Relaxed crystal structures

NbO(PO4) (P4/nmm), relaxed in r2SCAN:
{"group": "P4/nmm", "origin": 2, "cell": {"a": 6.436, "c": 4.104}, "sites": [["Nb", "2c", 0.25, 0.25, 0.281], ["P", "2a", 0.25, 0.75, 0], ["O", "2c", 0.25, 0.25, 0.7096], ["O", "8i", 0.0558, 0.75, 0.7857]]}

NbO(PO4) (C2/c), relaxed in r2SCAN:
{"group": "C2/c", "cell": {"a": 7.46, "b": 7.421, "c": 7.416, "beta": 119.47}, "sites": [["Nb", "4b", 0, 0.5, 0], ["P", "4e", 0, 0.1233, 0.25], ["O", "4e", 0, 0.569, 0.25], ["O", "8f", 0.1914, 0.0046, 0.3475], ["O", "8f", 0.0021, 0.2434, 0.0816]]}
